Relaxed point defects in Bi2O2S (Pnnm)

Each is one defect in a periodic cell, named by the atoms that it adds and removes. Nearby atoms may have rearranged, and its site needn't be the most stable one. Unless it was free, the lattice is the bulk crystal's, which may come from another functional.

V in place of one Bi atom (Bi31O32S16V, charge +2), loosely relaxed in r2SCAN:
80
Lattice="-7.8404 0 7.6979 -7.8404 0 -7.6979 0 -11.9647 0" pbc="T T T"
S -6.317 -6.269 -6.158
O -7.48 -8.937 -6.09
Bi -9.402 -10.111 -5.88
O -8.183 -3.025 -5.773
Bi -6.326 -1.789 -5.806
S -7.847 -11.93 -3.893
O -5.565 -8.95 -3.865
O -9.446 -8.933 -3.938
Bi -7.318 -7.636 -3.888
O -6.22 -3.001 -3.856
S -11.77 -11.879 -3.804
Bi -11.278 -7.711 -3.841
Bi -8.258 -4.221 -3.821
O -10.133 -2.975 -3.829
Bi -4.261 -4.211 -3.737
Bi -13.121 -10.36 -2.075
S -6.024 -5.942 -2.09
Bi -9.284 -10.246 -1.992
S -2.246 -5.769 -1.974
Bi -5.445 -10.188 -1.879
O -11.393 -9.022 -1.941
O -7.507 -8.957 -1.916
O -3.605 -8.937 -1.901
S -9.907 -5.967 -1.883
O -12.083 -2.99 -1.882
O -8.166 -2.949 -1.926
O -4.232 -2.928 -1.937
Bi -10.255 -1.728 -1.906
Bi -6.326 -1.691 -1.944
Bi -2.254 -1.706 -1.852
S -7.836 -11.931 -0.002
S -3.833 -11.808 -0.007
O -13.357 -8.943 -0.002
O -9.43 -8.949 -0.002
O -5.576 -8.895 -0.005
O -1.596 -8.699 -0.005
V -14.872 -8.163 0
Bi -11.202 -7.696 0.005
Bi -7.451 -7.714 0.001
Bi -3.48 -7.588 0.006
Bi -0.369 -4.46 -0.008
Bi -12.113 -4.242 -0.003
Bi -8.209 -4.217 -0.004
Bi -4.285 -4.157 -0.005
O -14.077 -3.116 0.005
O -10.111 -3.019 0.003
O -2.333 -2.978 0
O -6.202 -2.939 0.002
S -0.205 -0.25 -0.004
S -11.848 -0.038 -0.002
Bi -5.442 -10.187 1.863
O -11.388 -9.027 1.944
O -7.506 -8.955 1.915
O -3.605 -8.934 1.899
S -9.909 -5.957 1.879
O -12.085 -2.988 1.881
O -8.164 -2.947 1.921
O -4.232 -2.931 1.931
Bi -10.258 -1.725 1.92
Bi -2.252 -1.713 1.867
Bi -9.282 -10.246 1.978
S -2.251 -5.773 1.969
Bi -6.328 -1.686 1.968
Bi -13.118 -10.362 2.057
S -6.031 -5.936 2.089
Bi -4.271 -4.211 3.728
S -11.787 -11.895 3.795
Bi -8.256 -4.223 3.808
O -10.13 -2.976 3.832
S -7.841 -11.935 3.885
O -5.569 -8.95 3.852
O -9.443 -8.934 3.93
Bi -11.28 -7.713 3.851
Bi -7.323 -7.639 3.89
O -6.218 -3 3.862
O -8.181 -3.028 5.772
Bi -6.331 -1.784 5.831
Bi -9.397 -10.111 5.875
O -7.478 -8.931 6.088
S -6.325 -6.261 6.159

V in place of one Bi atom (Bi31O32S16V, atomic moments summing to 1.8 μB), relaxed in r2SCAN:
80
Lattice="-7.8404 0 7.6979 -7.8404 0 -7.6979 0 -11.9647 0" pbc="T T T"
S -6.236 -6.216 -6.061
O -7.436 -9.011 -5.872
Bi -9.271 -10.205 -5.8
O -8.143 -3.006 -5.775
Bi -6.288 -1.776 -5.776
S -7.871 -11.915 -3.906
O -9.459 -8.958 -3.888
Bi -11.28 -7.735 -3.852
Bi -7.312 -7.668 -3.919
O -10.123 -2.999 -3.85
O -5.539 -8.961 -3.85
Bi -4.253 -4.252 -3.78
Bi -8.245 -4.237 -3.823
O -6.186 -3.012 -3.849
S -3.944 -0.075 -3.845
Bi -13.267 -10.268 -1.95
S -5.982 -5.95 -2.023
S -2.191 -5.812 -1.963
Bi -9.311 -10.236 -1.94
Bi -5.423 -10.203 -1.888
O -11.44 -9.007 -1.931
O -7.504 -8.997 -1.895
O -3.565 -8.982 -1.883
S -9.929 -5.911 -1.918
O -12.07 -2.999 -1.901
O -8.139 -2.966 -1.925
O -4.223 -2.972 -1.935
Bi -10.262 -1.702 -1.924
Bi -6.272 -1.734 -1.921
Bi -2.33 -1.712 -1.888
S -7.84 -11.934 -0.001
O -13.391 -9.042 -0.004
O -9.492 -8.944 -0.003
O -5.547 -8.909 -0.005
O -1.402 -8.695 -0.004
V -15.084 -8.031 0.004
Bi -11.368 -7.753 0.005
Bi -7.426 -7.733 0
Bi -3.363 -7.657 0.003
Bi -0.355 -4.362 -0.009
Bi -12.087 -4.261 -0.005
Bi -8.237 -4.229 -0.003
Bi -4.26 -4.233 -0.002
O -14.035 -3.072 0.004
O -10.115 -3.016 0.003
O -6.17 -2.976 0.002
O -2.307 -3.009 0.002
S -11.79 -0.085 -0.002
S -0.065 -0.07 -0.011
S -3.948 -0.022 -0.007
Bi -13.266 -10.27 1.932
Bi -9.306 -10.239 1.929
Bi -5.419 -10.201 1.877
O -11.439 -9.008 1.931
O -7.503 -8.994 1.893
O -3.566 -8.975 1.88
S -9.933 -5.905 1.916
O -12.071 -2.998 1.902
O -8.138 -2.963 1.923
O -4.223 -2.974 1.935
Bi -10.269 -1.694 1.941
Bi -6.275 -1.729 1.943
Bi -2.326 -1.716 1.912
S -5.993 -5.939 2.02
S -2.201 -5.81 1.964
O -5.543 -8.959 3.841
Bi -4.266 -4.257 3.773
Bi -8.244 -4.237 3.811
S -3.934 -0.063 3.837
S -7.858 -11.911 3.893
O -9.454 -8.955 3.879
Bi -11.282 -7.739 3.864
Bi -7.317 -7.667 3.923
O -10.121 -2.999 3.854
O -6.186 -3.01 3.854
Bi -9.266 -10.197 5.794
O -8.142 -3.008 5.774
Bi -6.29 -1.776 5.801
O -7.432 -8.996 5.868
S -6.229 -6.199 6.052

V in place of one Bi atom (Bi31O32S16V, charge +1, atomic moments summing to 1 μB), loosely relaxed in r2SCAN:
80
Lattice="-7.8404 0 7.6979 -7.8404 0 -7.6979 0 -11.9647 0" pbc="T T T"
S -6.355 -6.293 -6.159
O -7.418 -9.015 -5.909
Bi -9.268 -10.199 -5.788
O -8.153 -3.017 -5.77
Bi -6.296 -1.786 -5.784
S -7.87 -11.903 -3.917
O -9.434 -8.952 -3.885
Bi -7.314 -7.678 -3.884
O -6.202 -3.01 -3.851
S -3.941 -0.039 -3.854
O -5.534 -8.961 -3.844
Bi -11.266 -7.747 -3.85
Bi -8.244 -4.223 -3.817
Bi -4.237 -4.236 -3.756
O -10.129 -2.994 -3.845
S -6.006 -5.937 -2.055
Bi -13.219 -10.293 -1.995
S -2.233 -5.775 -1.978
Bi -9.292 -10.246 -1.937
Bi -5.393 -10.203 -1.877
O -11.427 -9.021 -1.927
O -7.49 -8.995 -1.887
O -3.536 -8.982 -1.877
S -9.961 -5.936 -1.899
O -12.078 -2.998 -1.896
O -8.152 -2.959 -1.925
O -4.233 -2.957 -1.937
Bi -10.274 -1.698 -1.925
Bi -6.279 -1.724 -1.927
Bi -2.319 -1.704 -1.879
S -7.845 -11.93 -0.004
O -13.445 -9.073 0
O -9.467 -8.93 -0.003
O -5.522 -8.889 -0.004
O -1.343 -8.661 0.002
V -15.032 -8.112 0.017
Bi -11.312 -7.741 0.005
Bi -7.404 -7.721 0.002
Bi -3.34 -7.655 0.006
Bi -0.367 -4.384 -0.016
Bi -12.081 -4.246 -0.008
Bi -8.23 -4.221 -0.005
Bi -4.265 -4.222 -0.006
O -14.053 -3.088 0.002
O -10.121 -3.013 0.001
O -6.184 -2.963 0.001
O -2.323 -2.995 -0.002
S -11.811 -0.084 -0.003
S -0.132 -0.143 -0.006
S -3.93 -0.017 -0.005
Bi -9.283 -10.245 1.932
Bi -5.396 -10.2 1.869
O -11.423 -9.022 1.93
O -7.487 -8.989 1.886
O -3.539 -8.977 1.878
S -9.967 -5.926 1.892
O -12.08 -2.996 1.892
O -8.149 -2.954 1.918
O -4.233 -2.96 1.93
Bi -10.281 -1.692 1.936
Bi -6.279 -1.718 1.944
Bi -2.311 -1.714 1.895
Bi -13.214 -10.297 1.98
S -6.014 -5.925 2.048
S -2.243 -5.773 1.976
Bi -4.252 -4.24 3.745
O -5.541 -8.957 3.835
Bi -8.243 -4.222 3.801
O -10.126 -2.992 3.845
S -3.929 -0.022 3.848
S -7.85 -11.888 3.908
O -9.431 -8.95 3.88
Bi -11.266 -7.749 3.864
Bi -7.316 -7.665 3.904
O -6.201 -3.006 3.852
Bi -9.258 -10.188 5.79
O -8.152 -3.013 5.764
Bi -6.299 -1.783 5.807
O -7.415 -8.991 5.919
S -6.327 -6.274 6.143

V in place of one Bi atom (Bi31O32S16V, charge +3, atomic moments summing to 0.7 μB), loosely relaxed in r2SCAN:
80
Lattice="-7.8404 0 7.6979 -7.8404 0 -7.6979 0 -11.9647 0" pbc="T T T"
O -7.444 -9.003 -5.931
Bi -9.295 -10.21 -5.795
O -8.196 -3.009 -5.768
Bi -6.336 -1.783 -5.815
S -7.878 -11.912 -3.899
S -3.94 -11.931 -3.857
O -9.393 -8.915 -3.891
Bi -11.254 -7.728 -3.851
O -6.231 -2.998 -3.865
O -5.536 -8.953 -3.839
Bi -7.349 -7.729 -3.829
Bi -8.269 -4.212 -3.802
O -10.148 -2.97 -3.834
Bi -4.247 -4.206 -3.741
Bi -13.141 -10.359 -2.072
S -6.043 -5.899 -2.027
S -2.269 -5.743 -1.98
Bi -6.305 -1.696 -1.958
Bi -9.275 -10.232 -1.916
Bi -5.37 -10.196 -1.851
O -11.414 -9.022 -1.936
O -3.515 -8.973 -1.887
O -7.49 -8.927 -1.932
S -9.963 -5.954 -1.882
O -12.082 -2.959 -1.892
O -8.175 -2.93 -1.93
O -4.259 -2.928 -1.943
Bi -10.268 -1.68 -1.927
Bi -2.305 -1.702 -1.873
S -14.263 -6.375 -1.282
S -3.872 -11.871 -0.003
S -7.785 -11.834 -0.003
O -13.499 -9.114 -0.003
O -9.42 -8.901 -0.001
O -5.517 -8.847 -0.005
O -1.347 -8.721 -0.008
V -15.017 -8.284 -0.001
Bi -11.24 -7.712 0.005
Bi -7.366 -7.645 0.003
Bi -3.32 -7.64 0.008
Bi -0.484 -4.373 -0.007
Bi -12.054 -4.17 -0.003
Bi -8.211 -4.189 -0.009
Bi -4.334 -4.2 -0.006
O -14.078 -3.096 0.004
O -10.121 -2.981 0.002
O -2.359 -2.976 -0.001
O -6.221 -2.924 0
S -0.195 -0.189 0.001
S -11.786 -0.013 0
S -14.237 -6.385 1.279
Bi -5.368 -10.195 1.836
Bi -9.271 -10.234 1.911
O -11.409 -9.024 1.94
O -3.516 -8.969 1.886
O -7.488 -8.927 1.933
S -9.966 -5.944 1.879
O -12.083 -2.96 1.888
O -8.173 -2.932 1.923
O -4.259 -2.928 1.936
Bi -10.27 -1.676 1.941
Bi -2.303 -1.71 1.881
S -6.048 -5.896 2.03
S -2.268 -5.753 1.974
Bi -6.312 -1.692 1.978
Bi -13.14 -10.356 2.058
Bi -4.255 -4.203 3.73
S -3.918 -11.913 3.841
O -5.535 -8.958 3.829
Bi -7.348 -7.738 3.838
Bi -8.266 -4.214 3.787
O -10.147 -2.974 3.836
S -7.874 -11.922 3.886
O -9.391 -8.914 3.887
Bi -11.258 -7.733 3.863
O -6.228 -2.999 3.87
Bi -9.297 -10.206 5.798
O -8.195 -3.012 5.765
Bi -6.343 -1.78 5.837
O -7.44 -9.002 5.93

V in place of one Bi atom (Bi31O32S16V, charge +3, atomic moments summing to 0.7 μB), loosely relaxed in HSE06:
80
Lattice="-7.8404 0 7.6979 -7.8404 0 -7.6979 0 -11.9647 0" pbc="T T T"
O -7.437 -9.005 -5.925
Bi -9.253 -10.225 -5.774
O -8.211 -3.013 -5.757
Bi -6.374 -1.788 -5.817
S -7.862 -11.896 -3.898
O -9.371 -8.913 -3.894
O -6.245 -2.996 -3.86
S -11.744 -11.9 -3.847
O -5.509 -8.945 -3.837
Bi -11.218 -7.739 -3.846
Bi -7.317 -7.738 -3.819
Bi -8.301 -4.188 -3.793
O -10.167 -2.966 -3.835
Bi -4.273 -4.19 -3.715
Bi -13.097 -10.36 -2.102
S -6.051 -5.875 -2.016
S -2.296 -5.723 -1.957
Bi -6.335 -1.707 -1.951
Bi -9.234 -10.236 -1.913
O -11.39 -9.019 -1.944
O -3.492 -8.978 -1.893
O -7.473 -8.923 -1.933
S -9.962 -5.968 -1.883
O -12.102 -2.96 -1.891
O -8.192 -2.927 -1.927
O -4.273 -2.918 -1.937
Bi -10.312 -1.679 -1.919
Bi -2.32 -1.703 -1.854
Bi -5.331 -10.194 -1.846
S -14.293 -6.396 -1.242
S -3.892 -11.877 -0.011
S -7.782 -11.83 -0.003
O -13.51 -9.111 -0.003
O -9.402 -8.905 -0.002
O -5.503 -8.855 -0.005
O -1.322 -8.751 -0.01
V -14.995 -8.307 0
Bi -11.179 -7.688 0.005
Bi -3.264 -7.66 0.011
Bi -7.335 -7.648 0.004
Bi -0.527 -4.383 -0.01
Bi -12.082 -4.155 -0.003
Bi -8.245 -4.181 -0.006
Bi -4.371 -4.194 -0.005
O -14.087 -3.098 0.005
O -10.146 -2.983 0.001
O -2.37 -2.97 0
O -6.244 -2.92 -0.001
S -0.229 -0.238 -0.005
S -11.807 -0.03 0
S -14.275 -6.406 1.242
Bi -5.328 -10.194 1.832
Bi -9.23 -10.236 1.907
O -11.384 -9.023 1.948
O -3.494 -8.973 1.89
O -7.47 -8.923 1.935
S -9.97 -5.955 1.878
O -12.103 -2.96 1.888
O -8.189 -2.927 1.921
O -4.27 -2.92 1.932
Bi -10.315 -1.675 1.929
Bi -2.317 -1.708 1.866
S -6.056 -5.869 2.014
S -2.292 -5.733 1.95
Bi -6.342 -1.7 1.974
Bi -13.097 -10.36 2.085
Bi -4.285 -4.192 3.705
S -11.762 -11.919 3.836
O -5.511 -8.95 3.827
Bi -7.319 -7.743 3.83
Bi -8.299 -4.193 3.778
O -10.164 -2.967 3.836
S -7.856 -11.91 3.887
O -9.368 -8.914 3.892
Bi -11.221 -7.742 3.858
O -6.243 -2.995 3.864
Bi -9.257 -10.214 5.782
O -8.21 -3.017 5.756
Bi -6.38 -1.787 5.843
O -7.431 -9.002 5.919

V in place of one Bi atom (Bi31O32S16V, charge +2), loosely relaxed in HSE06:
80
Lattice="-7.8404 0 7.6979 -7.8404 0 -7.6979 0 -11.9647 0" pbc="T T T"
O -7.589 -8.837 -6.283
S -6.292 -6.18 -6.142
Bi -9.518 -10.069 -5.91
O -8.18 -3.032 -5.764
Bi -6.329 -1.805 -5.806
O -9.464 -8.937 -3.957
O -5.587 -8.934 -3.925
Bi -7.286 -7.59 -3.871
O -6.215 -3.025 -3.871
S -7.864 -0.056 -3.859
S -11.756 -11.852 -3.788
Bi -11.275 -7.699 -3.819
Bi -8.25 -4.201 -3.835
O -10.114 -2.977 -3.819
Bi -4.262 -4.192 -3.715
Bi -13.057 -10.378 -2.055
Bi -9.269 -10.245 -2.052
S -5.985 -5.992 -2.135
O -11.349 -9.044 -1.954
O -3.674 -8.917 -1.976
Bi -5.473 -10.185 -1.904
O -7.506 -8.936 -1.944
S -9.799 -6.045 -1.872
S -2.274 -5.796 -1.936
O -12.065 -2.987 -1.868
O -8.152 -2.967 -1.928
O -4.223 -2.932 -1.941
Bi -10.237 -1.746 -1.907
Bi -6.358 -1.673 -1.929
Bi -2.202 -1.706 -1.824
S -3.828 -11.739 -0.012
O -9.391 -8.982 0
O -13.264 -8.88 -0.002
O -5.608 -8.942 -0.008
O -1.957 -8.843 -0.003
V -14.737 -8.098 0.001
Bi -11.095 -7.658 0
Bi -7.483 -7.731 -0.004
Bi -3.624 -7.541 0.012
Bi -0.313 -4.554 -0.015
Bi -12.12 -4.231 -0.001
Bi -8.195 -4.212 0
Bi -4.253 -4.097 -0.004
O -14.065 -3.128 0.008
O -10.078 -3.031 0.003
O -2.346 -2.952 0.003
O -6.202 -2.942 0.001
S -0.268 -0.347 -0.01
S -11.846 -0.032 -0.001
S -7.791 -0.009 -0.006
Bi -2.199 -1.714 1.845
Bi -5.473 -10.182 1.882
O -7.505 -8.931 1.94
S -9.802 -6.03 1.867
S -2.284 -5.803 1.934
O -12.067 -2.984 1.872
O -8.149 -2.966 1.924
O -4.22 -2.935 1.938
Bi -10.242 -1.74 1.922
Bi -13.058 -10.381 2.036
Bi -9.274 -10.234 2.033
O -11.344 -9.051 1.958
O -3.677 -8.913 1.969
Bi -6.363 -1.669 1.966
S -5.993 -5.987 2.131
Bi -4.273 -4.196 3.71
S -11.767 -11.867 3.77
Bi -11.278 -7.702 3.829
Bi -8.251 -4.206 3.827
O -10.11 -2.978 3.822
O -9.459 -8.936 3.947
O -5.592 -8.942 3.91
Bi -7.291 -7.598 3.867
O -6.214 -3.02 3.873
S -7.859 -0.074 3.857
O -8.179 -3.04 5.77
Bi -6.338 -1.803 5.836
Bi -9.514 -10.065 5.905
S -6.293 -6.166 6.138
O -7.587 -8.826 6.276

V in place of one Bi atom (Bi31O32S16V, charge +1, atomic moments summing to 0.9 μB), loosely relaxed in HSE06:
80
Lattice="-7.8404 0 7.6979 -7.8404 0 -7.6979 0 -11.9647 0" pbc="T T T"
O -7.483 -8.944 -6.11
S -6.285 -6.218 -6.128
Bi -9.394 -10.105 -5.875
O -8.198 -3.024 -5.776
Bi -6.368 -1.789 -5.797
O -9.438 -8.937 -3.94
O -5.537 -8.932 -3.896
Bi -7.252 -7.611 -3.906
O -6.224 -2.999 -3.856
S -7.86 -0.015 -3.874
S -11.745 -11.867 -3.802
Bi -11.228 -7.687 -3.84
Bi -8.312 -4.233 -3.818
O -10.149 -2.97 -3.837
Bi -4.301 -4.2 -3.747
S -6.015 -5.964 -2.112
Bi -13.092 -10.335 -2.022
Bi -9.247 -10.24 -2.004
S -2.238 -5.79 -1.96
Bi -5.415 -10.182 -1.899
O -11.353 -9.019 -1.937
O -7.488 -8.959 -1.917
O -3.602 -8.927 -1.922
S -9.884 -5.914 -1.913
O -12.095 -2.985 -1.887
O -8.182 -2.957 -1.928
O -4.241 -2.937 -1.935
Bi -10.286 -1.726 -1.915
Bi -6.367 -1.703 -1.933
Bi -2.268 -1.715 -1.844
S -7.83 -11.944 -0.005
S -3.851 -11.779 -0.013
O -13.25 -8.969 -0.001
O -9.419 -8.971 -0.003
O -5.569 -8.917 -0.008
O -1.686 -8.764 -0.002
V -14.869 -8.168 0.001
Bi -11.243 -7.753 0.003
Bi -7.451 -7.75 0
Bi -3.494 -7.592 0.007
Bi -0.337 -4.487 -0.013
Bi -12.138 -4.242 -0.005
Bi -8.266 -4.217 -0.004
Bi -4.288 -4.136 -0.003
O -14.082 -3.117 0.004
O -10.124 -3.011 0.002
O -6.214 -2.953 0.001
O -2.357 -2.969 0.002
S -0.234 -0.273 -0.009
S -11.833 -0.039 -0.003
Bi -5.414 -10.18 1.878
O -11.35 -9.02 1.938
O -7.488 -8.955 1.914
O -3.605 -8.923 1.918
S -9.889 -5.905 1.906
O -12.098 -2.983 1.885
O -8.179 -2.955 1.921
O -4.241 -2.938 1.932
Bi -10.292 -1.719 1.932
Bi -2.265 -1.724 1.864
Bi -13.092 -10.335 2.001
Bi -9.248 -10.237 1.985
S -2.246 -5.793 1.954
Bi -6.373 -1.695 1.964
S -6.026 -5.956 2.107
Bi -4.311 -4.205 3.739
S -11.758 -11.889 3.789
Bi -8.31 -4.232 3.805
O -10.146 -2.97 3.839
O -9.436 -8.938 3.931
O -5.542 -8.934 3.881
Bi -11.232 -7.691 3.851
Bi -7.255 -7.612 3.906
O -6.224 -2.997 3.86
S -7.856 -0.024 3.863
O -8.195 -3.028 5.776
Bi -6.374 -1.784 5.824
Bi -9.392 -10.099 5.872
O -7.484 -8.924 6.108
S -6.276 -6.199 6.117

V in place of one Bi atom (Bi31O32S16V, atomic moments summing to 1.9 μB), loosely relaxed in HSE06:
80
Lattice="-7.8404 0 7.6979 -7.8404 0 -7.6979 0 -11.9647 0" pbc="T T T"
S -6.245 -6.244 -6.07
O -7.392 -9.033 -5.875
Bi -9.213 -10.206 -5.793
O -8.173 -3.003 -5.773
Bi -6.331 -1.783 -5.774
S -7.876 -11.907 -3.915
O -9.425 -8.963 -3.887
O -5.5 -8.954 -3.854
Bi -11.223 -7.742 -3.853
Bi -7.249 -7.654 -3.934
O -10.157 -2.995 -3.853
S -3.948 -0.097 -3.852
Bi -8.304 -4.226 -3.817
Bi -4.304 -4.241 -3.77
O -6.214 -3.009 -3.844
S -5.989 -5.95 -2.046
S -2.21 -5.797 -1.955
Bi -13.215 -10.26 -1.948
Bi -9.254 -10.23 -1.943
Bi -5.372 -10.19 -1.883
O -11.402 -9.008 -1.926
O -7.462 -9.007 -1.882
O -3.532 -8.976 -1.885
S -9.936 -5.901 -1.914
O -12.106 -3.002 -1.9
O -8.171 -2.968 -1.923
O -4.252 -2.971 -1.935
Bi -10.329 -1.697 -1.922
Bi -6.323 -1.741 -1.907
Bi -2.382 -1.707 -1.89
S -7.849 -11.939 0
O -13.347 -9.053 -0.004
O -9.448 -8.934 -0.003
O -5.517 -8.914 -0.005
O -1.355 -8.679 -0.005
V -15.033 -8.04 0.003
Bi -11.317 -7.763 0.007
Bi -7.381 -7.742 0.001
Bi -3.291 -7.654 0.007
Bi -0.418 -4.34 -0.011
Bi -12.133 -4.242 -0.006
Bi -8.305 -4.236 -0.003
Bi -4.298 -4.219 -0.002
O -14.067 -3.075 0.003
O -10.153 -3.023 0.002
O -6.195 -2.973 0.002
O -2.339 -3.003 0
S -11.807 -0.116 -0.001
S -0.079 -0.082 -0.009
S -3.952 -0.033 -0.008
Bi -13.215 -10.26 1.931
Bi -9.248 -10.23 1.933
Bi -5.367 -10.187 1.874
O -11.4 -9.009 1.928
O -7.46 -9.003 1.884
O -3.533 -8.969 1.884
S -9.939 -5.895 1.911
O -12.108 -3 1.898
O -8.169 -2.965 1.92
O -4.251 -2.971 1.931
Bi -10.337 -1.691 1.942
Bi -6.326 -1.736 1.934
Bi -2.378 -1.712 1.915
S -6.001 -5.936 2.043
S -2.218 -5.796 1.956
O -5.503 -8.952 3.845
Bi -8.304 -4.23 3.8
Bi -4.315 -4.246 3.756
O -6.213 -3.007 3.849
S -3.937 -0.086 3.84
S -7.865 -11.904 3.897
O -9.421 -8.958 3.88
Bi -11.227 -7.747 3.864
Bi -7.254 -7.655 3.938
O -10.155 -2.997 3.855
Bi -9.209 -10.197 5.789
O -8.171 -3.006 5.771
Bi -6.334 -1.782 5.799
O -7.387 -9.019 5.871
S -6.242 -6.232 6.068
